Relaxed structures from a DFT study of CH3 adsorbed on Co/Si-terminated CoSi(100)

They can include metastable forms and reference structures, such as a clean host or a free molecule. Learned potentials proposed many of the starting structures, and made any amorphous part.

A slab (CCo48H3Si48), relaxed in rev-vdW-DF2 with the first 48 atoms held:
100
Lattice="12.4992 0 0 -3.1248 9.3744 0 0 0 22.5" pbc="T T F"
Co 0 2.219 6
Co 6.25 2.219 6
Co 3.125 5.344 6
Co 9.374 5.344 6
Co 0 8.469 6
Co 6.25 8.469 6
Si 0.983 0 6.055
Si 7.232 0 6.055
Si 4.107 3.125 6.055
Si 10.357 3.125 6.055
Si 0.983 6.25 6.055
Si 7.232 6.25 6.055
Si 4.687 0.58 6.874
Si 10.937 0.58 6.874
Co 2.468 1.562 6.929
Co 8.718 1.562 6.929
Si 1.562 3.704 6.874
Si 7.812 3.704 6.874
Co -0.657 4.687 6.929
Co 5.593 4.687 6.929
Si -1.562 6.829 6.874
Si 4.687 6.829 6.874
Co 2.468 7.812 6.929
Co 8.718 7.812 6.929
Co 4.687 2.468 8.21
Co 10.937 2.468 8.21
Co 1.562 5.593 8.21
Co 7.812 5.593 8.21
Co -1.562 8.718 8.21
Co 4.687 8.718 8.21
Si 0.58 1.562 8.264
Si 6.829 1.562 8.264
Si 3.704 4.687 8.264
Si 9.954 4.687 8.264
Si 0.58 7.812 8.264
Si 6.829 7.812 8.264
Co 5.344 0 9.139
Co 11.594 0 9.139
Si 3.125 0.983 9.084
Si 9.374 0.983 9.084
Co 2.219 3.125 9.139
Co 8.469 3.125 9.139
Si 0 4.107 9.084
Si 6.25 4.107 9.084
Co -0.906 6.25 9.139
Co 5.344 6.25 9.139
Si 3.125 7.232 9.084
Si 9.374 7.232 9.084
Co 0.009 2.217 10.424
Co 6.266 2.217 10.418
Co 3.137 5.337 10.427
Co 9.386 5.343 10.428
Co 0.016 8.474 10.431
Co 6.262 8.465 10.425
Si 0.989 0.001 10.492
Si 4.105 3.12 10.492
Si 10.356 3.128 10.491
Si 0.984 6.245 10.491
Si 7.232 6.248 10.494
Si 4.108 9.372 10.492
Si 4.704 0.563 11.3
Si 10.939 0.572 11.299
Co 8.734 1.537 11.31
Si 1.579 3.695 11.318
Si 7.817 3.695 11.302
Co -0.642 4.669 11.31
Co 5.607 4.659 11.31
Si -1.555 6.823 11.305
Si 4.696 6.815 11.302
Co 2.488 7.778 11.309
Co 8.734 7.789 11.309
Co 2.491 1.531 11.362
Co 4.727 2.47 12.589
Co 10.976 2.5 12.61
Co 1.601 5.63 12.612
Co 7.855 5.612 12.613
Co -1.512 8.732 12.606
Co 4.741 8.735 12.606
Si 0.584 1.544 12.765
Si 6.856 1.55 12.839
Si 3.721 4.653 12.845
Si 9.981 4.677 12.844
Si 6.863 7.792 12.843
Si 0.605 7.814 12.862
Co 8.461 3.073 13.406
Co -0.915 6.204 13.417
Co 5.336 6.19 13.406
Co 2.245 9.313 13.389
Co 8.461 9.329 13.404
Si 9.474 0.947 13.468
Co 2.184 3.081 13.452
Si 0.084 4.085 13.463
Si 6.336 4.057 13.464
Si 3.229 7.186 13.461
Si 9.468 7.205 13.469
Si 3.255 0.929 13.584
C 2.653 1.666 15.266
H 2.218 2.731 15.257
H 1.869 1.052 15.73
H 3.528 1.753 15.926

A slab (CCo48H3Si48), relaxed in rev-vdW-DF2 with the first 48 atoms held:
100
Lattice="12.4992 0 0 -3.1248 9.3744 0 0 0 22.5" pbc="T T F"
Co 0 2.219 6
Co 6.25 2.219 6
Co 3.125 5.344 6
Co 9.374 5.344 6
Co 0 8.469 6
Co 6.25 8.469 6
Si 0.983 0 6.055
Si 7.232 0 6.055
Si 4.107 3.125 6.055
Si 10.357 3.125 6.055
Si 0.983 6.25 6.055
Si 7.232 6.25 6.055
Si 4.687 0.58 6.874
Si 10.937 0.58 6.874
Co 2.468 1.562 6.929
Co 8.718 1.562 6.929
Si 1.562 3.704 6.874
Si 7.812 3.704 6.874
Co -0.657 4.687 6.929
Co 5.593 4.687 6.929
Si -1.562 6.829 6.874
Si 4.687 6.829 6.874
Co 2.468 7.812 6.929
Co 8.718 7.812 6.929
Co 4.687 2.468 8.21
Co 10.937 2.468 8.21
Co 1.562 5.593 8.21
Co 7.812 5.593 8.21
Co -1.562 8.718 8.21
Co 4.687 8.718 8.21
Si 0.58 1.562 8.264
Si 6.829 1.562 8.264
Si 3.704 4.687 8.264
Si 9.954 4.687 8.264
Si 0.58 7.812 8.264
Si 6.829 7.812 8.264
Co 5.344 0 9.139
Co 11.594 0 9.139
Si 3.125 0.983 9.084
Si 9.374 0.983 9.084
Co 2.219 3.125 9.139
Co 8.469 3.125 9.139
Si 0 4.107 9.084
Si 6.25 4.107 9.084
Co -0.906 6.25 9.139
Co 5.344 6.25 9.139
Si 3.125 7.232 9.084
Si 9.374 7.232 9.084
Co 0.016 2.217 10.418
Co 6.259 2.217 10.423
Co 3.136 5.343 10.428
Co 9.386 5.337 10.428
Co 0.012 8.465 10.425
Co 6.266 8.474 10.431
Si 7.238 0.001 10.492
Si 4.107 3.128 10.491
Si 10.354 3.12 10.492
Si 0.983 6.248 10.494
Si 7.234 6.245 10.491
Si -2.141 9.372 10.492
Si 4.689 0.572 11.299
Si 10.953 0.563 11.3
Co 2.485 1.537 11.31
Si 1.567 3.695 11.302
Si 7.828 3.695 11.318
Co -0.642 4.659 11.31
Co 5.608 4.669 11.31
Si -1.553 6.815 11.302
Si 4.695 6.823 11.304
Co 2.485 7.788 11.309
Co 8.737 7.778 11.309
Co 8.741 1.531 11.362
Co 4.726 2.5 12.61
Co 10.977 2.47 12.589
Co 1.605 5.612 12.613
Co 7.851 5.629 12.612
Co -1.509 8.735 12.607
Co 4.737 8.732 12.606
Si 6.834 1.544 12.765
Si 0.607 1.55 12.838
Si 3.731 4.677 12.844
Si 9.97 4.653 12.844
Si 0.613 7.792 12.843
Si 6.855 7.814 12.862
Co 2.211 3.073 13.406
Co -0.914 6.19 13.406
Co 5.335 6.204 13.417
Co 2.212 9.329 13.404
Co 8.494 9.314 13.389
Si 3.224 0.947 13.468
Co 8.433 3.081 13.452
Si 0.087 4.057 13.464
Si 6.333 4.085 13.463
Si 3.219 7.205 13.469
Si 9.478 7.186 13.461
Si 9.504 0.929 13.583
C 8.9 1.667 15.266
H 8.459 2.73 15.255
H 8.119 1.05 15.731
H 9.774 1.756 15.927

A slab (CCo48H3Si48), relaxed in rev-vdW-DF2 with the first 48 atoms held:
100
Lattice="12.4992 0 0 -3.1248 9.3744 0 0 0 22.5" pbc="T T F"
Co 0 2.219 6
Co 6.25 2.219 6
Co 3.125 5.344 6
Co 9.374 5.344 6
Co 0 8.469 6
Co 6.25 8.469 6
Si 0.983 0 6.055
Si 7.232 0 6.055
Si 4.107 3.125 6.055
Si 10.357 3.125 6.055
Si 0.983 6.25 6.055
Si 7.232 6.25 6.055
Si 4.687 0.58 6.874
Si 10.937 0.58 6.874
Co 2.468 1.562 6.929
Co 8.718 1.562 6.929
Si 1.562 3.704 6.874
Si 7.812 3.704 6.874
Co -0.657 4.687 6.929
Co 5.593 4.687 6.929
Si -1.562 6.829 6.874
Si 4.687 6.829 6.874
Co 2.468 7.812 6.929
Co 8.718 7.812 6.929
Co 4.687 2.468 8.21
Co 10.937 2.468 8.21
Co 1.562 5.593 8.21
Co 7.812 5.593 8.21
Co -1.562 8.718 8.21
Co 4.687 8.718 8.21
Si 0.58 1.562 8.264
Si 6.829 1.562 8.264
Si 3.704 4.687 8.264
Si 9.954 4.687 8.264
Si 0.58 7.812 8.264
Si 6.829 7.812 8.264
Co 5.344 0 9.139
Co 11.594 0 9.139
Si 3.125 0.983 9.084
Si 9.374 0.983 9.084
Co 2.219 3.125 9.139
Co 8.469 3.125 9.139
Si 0 4.107 9.084
Si 6.25 4.107 9.084
Co -0.906 6.25 9.139
Co 5.344 6.25 9.139
Si 3.125 7.232 9.084
Si 9.374 7.232 9.084
Co 0.009 2.216 10.416
Co 6.263 2.218 10.427
Co 3.14 5.34 10.421
Co 9.387 5.341 10.428
Co 0.013 8.472 10.424
Co 6.26 8.465 10.426
Si 4.109 3.127 10.487
Si 10.358 3.125 10.499
Si 0.985 6.246 10.482
Si 7.232 6.248 10.494
Si -2.138 9.372 10.49
Si 4.109 9.373 10.494
Si 4.697 0.571 11.304
Si 10.939 0.573 11.301
Co 8.739 1.538 11.312
Co 2.483 1.551 11.33
Si 1.564 3.686 11.324
Si 7.819 3.697 11.305
Co -0.643 4.656 11.322
Co 5.606 4.661 11.313
Si -1.553 6.822 11.298
Si 4.69 6.818 11.304
Co 2.483 7.788 11.302
Co 8.733 7.788 11.308
Co 4.731 2.491 12.605
Co 11.001 2.498 12.621
Co 1.594 5.599 12.577
Co 7.857 5.615 12.613
Co -1.512 8.736 12.61
Co 4.731 8.736 12.613
Si 0.597 1.527 12.779
Si 6.86 1.548 12.839
Si 3.716 4.652 12.843
Si 6.854 7.792 12.843
Si 9.984 4.671 12.857
Si 0.622 7.787 12.852
Co 8.462 3.074 13.409
Co -0.91 6.209 13.392
Co 5.326 6.195 13.408
Co 2.22 9.322 13.402
Co 8.46 9.32 13.405
Si 3.237 0.927 13.484
Si 9.477 0.951 13.47
Co 2.225 3.012 13.479
Si 6.344 4.072 13.472
Si 3.204 7.179 13.464
Si 9.471 7.197 13.461
Si 0.088 4.093 13.578
H 2.025 3.108 15.216
C 0.96 3.581 15.237
H 0.36 2.841 15.785
H 1.118 4.493 15.83

A slab (CCo48H3Si48), relaxed in rev-vdW-DF2 with the first 48 atoms held:
100
Lattice="12.4992 0 0 -3.1248 9.3744 0 0 0 22.5" pbc="T T F"
Co 0 2.219 6
Co 6.25 2.219 6
Co 3.125 5.344 6
Co 9.374 5.344 6
Co 0 8.469 6
Co 6.25 8.469 6
Si 0.983 0 6.055
Si 7.232 0 6.055
Si 4.107 3.125 6.055
Si 10.357 3.125 6.055
Si 0.983 6.25 6.055
Si 7.232 6.25 6.055
Si 4.687 0.58 6.874
Si 10.937 0.58 6.874
Co 2.468 1.562 6.929
Co 8.718 1.562 6.929
Si 1.562 3.704 6.874
Si 7.812 3.704 6.874
Co -0.657 4.687 6.929
Co 5.593 4.687 6.929
Si -1.562 6.829 6.874
Si 4.687 6.829 6.874
Co 2.468 7.812 6.929
Co 8.718 7.812 6.929
Co 4.687 2.468 8.21
Co 10.937 2.468 8.21
Co 1.562 5.593 8.21
Co 7.812 5.593 8.21
Co -1.562 8.718 8.21
Co 4.687 8.718 8.21
Si 0.58 1.562 8.264
Si 6.829 1.562 8.264
Si 3.704 4.687 8.264
Si 9.954 4.687 8.264
Si 0.58 7.812 8.264
Si 6.829 7.812 8.264
Co 5.344 0 9.139
Co 11.594 0 9.139
Si 3.125 0.983 9.084
Si 9.374 0.983 9.084
Co 2.219 3.125 9.139
Co 8.469 3.125 9.139
Si 0 4.107 9.084
Si 6.25 4.107 9.084
Co -0.906 6.25 9.139
Co 5.344 6.25 9.139
Si 3.125 7.232 9.084
Si 9.374 7.232 9.084
Co 0.01 2.217 10.423
Co 6.266 2.217 10.418
Co 3.137 5.337 10.428
Co 9.386 5.343 10.428
Co 0.016 8.474 10.431
Co 6.262 8.465 10.425
Si 0.989 0.001 10.492
Si 4.105 3.119 10.492
Si 10.356 3.128 10.491
Si 0.984 6.245 10.491
Si 7.232 6.248 10.494
Si 4.108 9.372 10.492
Si 4.704 0.562 11.3
Si 10.939 0.572 11.299
Co 8.735 1.537 11.31
Si 1.579 3.694 11.319
Si 7.817 3.695 11.302
Co -0.642 4.669 11.31
Co 5.607 4.658 11.31
Si -1.555 6.823 11.305
Si 4.696 6.815 11.302
Co 2.487 7.777 11.308
Co 8.734 7.788 11.309
Co 2.491 1.531 11.362
Co 4.727 2.469 12.589
Co 10.976 2.5 12.61
Co 1.601 5.63 12.612
Co 7.855 5.612 12.613
Co -1.512 8.732 12.606
Co 4.741 8.735 12.606
Si 0.584 1.544 12.765
Si 6.856 1.55 12.838
Si 3.72 4.652 12.845
Si 9.981 4.676 12.844
Si 6.862 7.791 12.843
Si 0.605 7.814 12.862
Co 8.461 3.073 13.406
Co -0.915 6.203 13.417
Co 5.335 6.19 13.406
Co 2.245 9.313 13.389
Co 8.461 9.328 13.404
Si 9.474 0.947 13.468
Co 2.184 3.079 13.453
Si 0.085 4.085 13.463
Si 6.336 4.057 13.464
Si 3.229 7.185 13.461
Si 9.468 7.205 13.469
Si 3.255 0.927 13.583
C 2.654 1.663 15.267
H 2.221 2.728 15.26
H 1.869 1.048 15.729
H 3.529 1.746 15.927

A slab (CCo48H3Si48), relaxed in rev-vdW-DF2 with the first 48 atoms held:
100
Lattice="12.4992 0 0 -3.1248 9.3744 0 0 0 22.5" pbc="T T F"
Co 0 2.219 6
Co 6.25 2.219 6
Co 3.125 5.344 6
Co 9.374 5.344 6
Co 0 8.469 6
Co 6.25 8.469 6
Si 0.983 0 6.055
Si 7.232 0 6.055
Si 4.107 3.125 6.055
Si 10.357 3.125 6.055
Si 0.983 6.25 6.055
Si 7.232 6.25 6.055
Si 4.687 0.58 6.874
Si 10.937 0.58 6.874
Co 2.468 1.562 6.929
Co 8.718 1.562 6.929
Si 1.562 3.704 6.874
Si 7.812 3.704 6.874
Co -0.657 4.687 6.929
Co 5.593 4.687 6.929
Si -1.562 6.829 6.874
Si 4.687 6.829 6.874
Co 2.468 7.812 6.929
Co 8.718 7.812 6.929
Co 4.687 2.468 8.21
Co 10.937 2.468 8.21
Co 1.562 5.593 8.21
Co 7.812 5.593 8.21
Co -1.562 8.718 8.21
Co 4.687 8.718 8.21
Si 0.58 1.562 8.264
Si 6.829 1.562 8.264
Si 3.704 4.687 8.264
Si 9.954 4.687 8.264
Si 0.58 7.812 8.264
Si 6.829 7.812 8.264
Co 5.344 0 9.139
Co 11.594 0 9.139
Si 3.125 0.983 9.084
Si 9.374 0.983 9.084
Co 2.219 3.125 9.139
Co 8.469 3.125 9.139
Si 0 4.107 9.084
Si 6.25 4.107 9.084
Co -0.906 6.25 9.139
Co 5.344 6.25 9.139
Si 3.125 7.232 9.084
Si 9.374 7.232 9.084
Co 0.012 2.215 10.427
Co 6.261 2.227 10.427
Co 3.139 5.341 10.422
Co 9.389 5.341 10.424
Co 0.013 8.465 10.429
Co 6.264 8.465 10.426
Si 7.234 0 10.481
Si 4.109 3.127 10.496
Si 10.359 3.124 10.494
Si 0.985 6.244 10.496
Si 7.232 6.248 10.489
Si -2.141 9.371 10.493
Si 4.696 0.567 11.305
Si 10.944 0.566 11.306
Co 2.486 1.535 11.313
Co 8.732 1.538 11.304
Si 1.572 3.695 11.304
Si 7.819 3.694 11.307
Co -0.633 4.66 11.313
Co 5.603 4.685 11.333
Si -1.555 6.817 11.306
Si 4.706 6.816 11.317
Co 2.483 7.784 11.308
Co 8.734 7.783 11.309
Co 4.734 2.48 12.612
Co 10.981 2.486 12.612
Co 1.631 5.617 12.624
Co 7.86 5.608 12.6
Co -1.519 8.735 12.612
Co 4.724 8.739 12.587
Si 0.603 1.536 12.842
Si 6.862 1.545 12.844
Si 3.752 4.66 12.849
Si 9.985 4.668 12.839
Si 0.607 7.794 12.843
Si 6.84 7.77 12.831
Co 2.216 3.07 13.404
Co 8.464 3.069 13.409
Co -0.91 6.194 13.411
Co 2.223 9.315 13.416
Co 8.447 9.312 13.413
Si 3.223 0.939 13.473
Si 9.462 0.933 13.467
Si 0.103 4.07 13.473
Si 6.348 4.066 13.492
Si 3.23 7.201 13.457
Si 9.464 7.188 13.472
Co 5.355 6.153 13.559
C 5.463 6.522 15.519
H 5.212 7.569 15.738
H 6.5 6.322 15.826
H 4.785 5.858 16.076
